Relaxed structures: R-3m NaHoS2(10-14) on P21/c TaON(111)

3 cells of NaHoS2(10-14) on 2 of TaON(111), with [20-2-1] along [10-1]; the film is strained by +2.0% and −3.2% in the plane and +0.6% along its normal. The learned potential PET-MAD placed the film on the substrate, for up to three pairs of terminations. DFT then relaxed up to 6 Å on each side of the interface, with the rest of the substrate held and the rest of the film rigid, and the same atoms of each slab alone.

The interface (21 Ho, 56 N, 21 Na, 56 O, 42 S and 56 Ta atoms), relaxed in r2SCAN+rVV10:
252
Lattice="4.0817 6.5724 0 -10.044 6.5724 0 0 0 51.2" pbc="T T F"
O -1.153 1.252 6.727
O -4.134 7.824 6.727
N -7.026 8.486 6.928
N 0.037 8.486 6.928
N -5.738 5.186 7.149
N 1.325 5.186 7.149
O -9.031 6.114 7.055
O -1.968 6.114 7.055
Ta -7.304 6.607 7.642
Ta -0.241 6.607 7.642
Ta -3.998 6.147 7.677
Ta 3.065 6.147 7.677
Ta -2.244 2.42 7.905
Ta 1.749 3.251 7.879
Ta -5.225 8.993 7.905
Ta -1.232 9.823 7.879
N -3.519 4.091 8.22
N -6.5 10.664 8.22
O -0.311 3.184 8.292
O -3.292 9.756 8.292
N -5.484 7.248 8.766
N 1.579 7.248 8.766
O -8.288 7.982 8.951
O -1.226 7.982 8.951
O -7.597 5.623 9.388
O -0.534 5.623 9.388
N -3.35 6.269 9.609
N 3.713 6.269 9.609
O -5.471 3.898 9.83
O 1.592 3.898 9.83
N -2.194 2.898 10.001
N -5.176 9.471 10.001
Ta -3.572 4.359 10.349
Ta -6.553 10.932 10.349
Ta -0.428 3.874 10.368
Ta -3.41 10.447 10.368
Ta -8.65 6.983 10.655
Ta -1.587 6.983 10.655
Ta -4.776 7.443 10.659
Ta 2.287 7.443 10.659
N -0.013 1.858 11.002
N -2.994 8.431 11.002
O -6.759 7.419 11.185
O 0.303 7.419 11.185
N -1.863 5.051 11.41
N -4.844 11.623 11.41
O -4.64 5.738 11.668
O 2.423 5.738 11.668
O -4.044 3.359 12.098
O -7.025 9.931 12.098
N 0.247 4.057 12.338
N -2.734 10.629 12.338
O -1.926 1.705 12.603
O -4.907 8.277 12.603
N -8.681 7.259 12.759
N -1.618 7.259 12.759
Ta -0.031 2.146 13.104
Ta -3.013 8.719 13.104
Ta -6.886 8.227 13.152
Ta 0.177 8.227 13.152
Ta -1.202 5.234 13.349
Ta -4.183 11.806 13.349
Ta -5.075 4.742 13.397
Ta 1.988 4.742 13.397
N -6.47 6.202 13.743
N 0.593 6.202 13.743
O -3.181 5.183 13.898
O -6.162 11.756 13.898
N 1.71 2.832 14.164
N -1.272 9.404 14.164
O -1.063 3.529 14.403
O -4.044 10.102 14.403
O -0.46 1.133 14.839
O -3.441 7.705 14.839
N -6.213 8.403 15.079
N 0.85 8.403 15.079
O -8.386 6.051 15.344
O -1.323 6.051 15.344
N -5.097 5.033 15.5
N 1.966 5.033 15.5
Ta -6.491 6.493 15.845
Ta 0.572 6.493 15.845
Ta -3.302 6.001 15.893
Ta -6.283 12.574 15.893
Ta -1.491 2.516 16.138
Ta -4.472 9.089 16.138
Ta -7.662 9.58 16.09
Ta -0.599 9.58 16.09
N -2.885 3.976 16.484
N -5.866 10.548 16.484
O 0.403 2.958 16.639
O -2.578 9.53 16.639
N -4.75 7.178 16.905
N 2.313 7.178 16.905
O -7.523 7.876 17.145
O -0.46 7.876 17.145
O -6.919 5.479 17.58
O 0.143 5.479 17.58
N -2.629 6.177 17.82
N -5.61 12.75 17.82
O -4.802 3.826 18.085
O 2.261 3.826 18.085
N -1.513 2.807 18.241
N -4.494 9.38 18.241
Ta 0.282 3.775 18.634
Ta -2.907 4.267 18.586
Ta -2.699 10.348 18.634
Ta -5.888 10.839 18.586
Ta -1.096 0.782 18.831
Ta -4.077 7.354 18.831
Ta -7.951 6.863 18.879
Ta -0.888 6.863 18.879
N 0.699 1.75 19.225
N -2.282 8.322 19.225
O -6.056 7.304 19.38
O 1.007 7.304 19.38
N -1.166 4.952 19.646
N -4.147 11.525 19.646
O -3.939 5.65 19.886
O 3.124 5.65 19.886
O -3.34 3.248 20.281
O -6.327 9.854 20.345
N -2.045 10.551 20.548
N 0.949 3.943 20.588
O -1.207 1.576 20.831
O -4.219 8.183 20.784
N -0.897 7.123 20.968
N -7.993 7.166 21.001
Ta 0.88 8.122 21.313
Ta -2.314 8.593 21.29
Ta 0.663 2.04 21.37
Ta -6.199 8.147 21.359
Ta -4.447 4.645 21.559
Ta -0.486 5.108 21.589
Ta -7.58 5.151 21.614
Ta 2.713 4.64 21.699
N -5.792 6.138 21.953
N 1.304 6.078 22.011
O -2.507 5.058 22.063
O -5.462 11.674 22.216
N -0.559 9.283 22.287
N -7.616 9.328 22.461
O -0.4 3.392 22.634
O -3.343 9.967 22.576
O -2.711 7.558 22.912
O 0.269 1.011 23.146
N -2.527 1.757 23.217
N -5.489 8.343 23.242
N -4.52 4.876 23.648
O -7.647 5.882 23.697
O -0.631 5.877 23.673
N 2.679 4.949 23.881
Ta -2.677 5.753 23.973
Ta -5.741 6.518 24.059
Ta 1.263 6.551 24.05
Ta -4.02 2.93 24.168
Ta -3.659 8.897 24.279
Ta -5.592 12.503 24.273
Ta -0.802 2.468 24.433
Ta -6.868 9.474 24.428
N -2.284 3.907 24.73
O -1.899 9.348 24.82
N -5.011 10.316 24.896
O 0.93 2.905 24.991
N -3.914 6.968 24.954
N 2.9 7.139 25.14
O -6.697 7.791 25.324
O 0.14 7.88 25.259
S -8.892 6.548 26.622
S -5.521 4.663 27.075
Ho -4.124 10.662 27.22
Ho -0.701 8.567 27.27
Na 0.591 3.129 27.394
Na -2.809 5.222 27.42
S -0.001 5.871 27.425
Ho 2.608 6.527 27.392
S -6.861 10.294 27.393
S -2.054 2.517 27.489
Na -6.139 7.375 27.468
S -3.372 8.132 27.508
Na -5.438 4.805 30.041
S -0.723 8.546 30.024
S -4.113 10.787 29.963
Ho -0.05 5.904 30.149
S 2.654 6.357 30.094
Ho -6.761 10.284 30.135
Na -2.098 2.624 30.227
Ho -3.383 8.132 30.176
S 0.634 3.24 30.274
S -2.719 5.475 30.264
Na -8.788 6.984 30.275
S -6.077 7.636 30.256
S -0.053 5.884 32.884
S -3.401 8.075 32.884
S -6.749 10.265 32.884
Ho 0.622 3.232 32.975
Ho -2.726 5.423 32.975
Na 2.662 6.519 32.975
Ho -6.074 7.614 32.975
Na -0.686 8.709 32.975
Na -4.034 10.9 32.975
S -2.055 2.773 33.066
S -5.403 4.964 33.066
S -8.751 7.155 33.066
S 0.627 3.188 35.701
S -2.721 5.379 35.701
S -6.069 7.57 35.701
Ho -2.046 2.728 35.792
Ho -5.394 4.919 35.792
Na -0.006 6.014 35.791
Ho -8.742 7.11 35.792
Na -3.354 8.205 35.791
Na -6.702 10.396 35.791
S 2.707 6.651 35.882
S -0.641 8.841 35.882
S -3.989 11.032 35.882
S -2.04 2.684 38.517
S -5.388 4.875 38.517
S -8.736 7.066 38.517
Na 0.675 3.319 38.608
Na -2.673 5.51 38.608
Ho 2.716 6.605 38.608
Na -6.021 7.7 38.608
Ho -0.632 8.796 38.608
Ho -3.98 10.987 38.608
S 0.04 6.146 38.698
S -3.308 8.337 38.698
S -6.656 10.528 38.698
S 2.703 6.579 41.354
S -0.646 8.77 41.354
S -3.994 10.961 41.354
Na -2.022 2.804 41.468
S 0.697 3.436 41.475
Na -5.37 4.995 41.468
S -2.651 5.627 41.475
Ho 0.04 6.122 41.457
Na -8.718 7.186 41.468
S -5.999 7.818 41.475
Ho -3.308 8.313 41.457
Ho -6.656 10.504 41.457
Ho 0.629 3.309 44.118
Ho -2.719 5.499 44.118
Ho -6.067 7.69 44.118
S -0.02 6.005 44.188
S -3.368 8.196 44.188
S -6.716 10.386 44.188
Na 2.734 6.697 44.276
Na -0.614 8.888 44.276
Na -3.962 11.078 44.276
S -1.984 2.944 44.424
S -5.332 5.134 44.424
S -8.68 7.325 44.424

The strained slab of R-3m NaHoS2(10-14) alone (21 Ho, 21 Na and 42 S atoms), relaxed in r2SCAN+rVV10:
84
Lattice="4.0817 6.5724 0 -10.044 6.5724 0 0 0 30.72" pbc="T T F"
S -2.18 2.462 6.765
S -5.528 4.653 6.766
S -8.876 6.844 6.766
Na 0.546 3.1 6.882
Na -2.802 5.292 6.877
Na -6.15 7.483 6.877
S -0.047 6 6.99
S -3.394 8.191 6.99
S -6.742 10.381 6.99
Ho 2.643 6.491 7.074
Ho -0.705 8.682 7.074
Ho -4.052 10.873 7.074
Na -2.126 2.631 9.689
Na -5.474 4.82 9.692
Ho -0.108 5.88 9.709
S 2.578 6.367 9.686
Na -8.822 7.011 9.692
Ho -3.456 8.07 9.709
S -0.77 8.558 9.687
Ho -6.804 10.261 9.709
S -4.118 10.748 9.687
S 0.584 3.249 9.814
S -2.764 5.439 9.814
S -6.112 7.63 9.814
Ho 0.569 3.208 12.543
Ho -2.779 5.399 12.543
S -0.106 5.859 12.452
Na 2.609 6.494 12.542
Ho -6.127 7.59 12.543
S -3.454 8.05 12.452
Na -0.739 8.685 12.542
S -6.802 10.241 12.452
Na -4.087 10.876 12.542
S -2.108 2.749 12.633
S -5.456 4.94 12.633
S -8.804 7.131 12.633
S 0.574 3.164 15.268
S -2.774 5.355 15.268
S -6.122 7.546 15.268
Ho -2.099 2.704 15.359
Ho -5.447 4.894 15.359
Na -0.059 5.99 15.359
S 2.654 6.626 15.449
Ho -8.795 7.085 15.359
Na -3.407 8.181 15.359
S -0.694 8.817 15.449
Na -6.755 10.371 15.359
S -4.042 11.008 15.449
S -2.093 2.66 18.085
S -5.441 4.85 18.085
S -8.789 7.041 18.085
Na 0.622 3.294 18.175
Na -2.726 5.485 18.175
Ho 2.663 6.581 18.175
Na -6.074 7.676 18.175
Ho -0.685 8.771 18.175
Ho -4.033 10.962 18.175
S -0.013 6.122 18.266
S -3.361 8.312 18.266
S -6.709 10.503 18.266
S 2.649 6.555 20.922
S -0.699 8.746 20.922
S -4.046 10.937 20.922
Na -2.075 2.78 21.035
S 0.644 3.412 21.042
Na -5.423 4.971 21.035
S -2.704 5.603 21.042
Ho -0.013 6.098 21.025
Na -8.771 7.162 21.035
S -6.052 7.793 21.042
Ho -3.361 8.288 21.025
Ho -6.709 10.479 21.025
Ho 0.576 3.284 23.685
Ho -2.772 5.475 23.685
Ho -6.12 7.666 23.685
S -0.073 5.981 23.755
Na 2.681 6.672 23.844
S -3.421 8.171 23.755
Na -0.667 8.863 23.844
S -6.769 10.362 23.755
Na -4.015 11.054 23.844
S -2.037 2.919 23.991
S -5.385 5.11 23.991
S -8.733 7.301 23.991
